Relaxed structures from a DFT study of the aqueous equilibrium [Au(H2O)2]⁺ + C3H3N2⁻ ⇌ [Au(C3H4N2)(OH)] + H2O; ligand, in any protonation state: imidazole

They can include metastable forms and fragments. Learned potentials proposed many of the starting structures.

A dissolved species (1 Au, 3 C, 5 H, 2 N and 1 O atoms, singlet), relaxed in B3LYP-D4 in a continuum of water:
12
pbc="F F F"
Au -0.282 2.152 0.444
C 0.612 -1.718 -0.965
C 0.753 -0.355 -0.984
N -0.07 0.184 -0.007
C -0.694 -0.832 0.589
N -0.3 -1.99 0.029
H 1.072 -2.502 -1.561
H 1.376 0.269 -1.618
H -1.412 -0.757 1.401
O -0.537 4.108 0.846
H -0.63 -2.914 0.304
H 0.113 4.354 1.522

A dissolved species with 12 outer waters (1 Au, 3 C, 29 H, 2 N and 13 O atoms, singlet), relaxed in B3LYP-D4 in a continuum of water:
48
pbc="F F F"
Au 0.497 2.254 0.797
C 2.489 -0.558 3.228
C 2.399 0.691 2.665
N 1.202 0.766 1.972
C 0.586 -0.408 2.119
N 1.339 -1.223 2.872
H 3.261 -1.018 3.839
H 3.094 1.524 2.704
H -0.374 -0.683 1.691
O -0.343 3.641 -0.414
H 1.081 -2.211 3.032
H 0.269 4.371 -0.593
O 0.27 -1.01 -3.768
H -0.141 -0.894 -2.882
H 1.229 -1.118 -3.59
O 0.611 -3.086 -0.226
H -0.219 -2.706 -0.553
H 1.261 -2.343 -0.291
O -2.793 3.953 0.585
H -2.849 4.753 1.128
H -1.865 3.949 0.215
O -2.786 -0.684 0.784
H -2.777 0.195 1.233
H -2.13 -0.609 0.055
O -1.523 2.066 -2.277
H -1.005 2.019 -3.112
H -1.044 2.705 -1.689
O -2.769 1.709 2.176
H -2.787 2.523 1.611
H -1.896 1.728 2.596
O -0.11 1.569 -4.637
H 0.087 0.631 -4.382
H 0.755 2.004 -4.683
O 2.495 -1.09 -0.483
H 2.194 -0.193 -0.269
H 2.713 -1.068 -1.441
O 3.023 -1.218 -3.214
H 3.469 -2.045 -3.459
H 3.568 -0.514 -3.6
O -2.358 -2.548 2.724
H -2.501 -1.889 1.994
H -3.12 -3.144 2.679
O 0.13 -3.743 2.459
H -0.78 -3.38 2.574
H 0.324 -3.584 1.506
O -0.917 -0.377 -1.288
H -0.104 -0.246 -0.775
H -1.158 0.537 -1.61
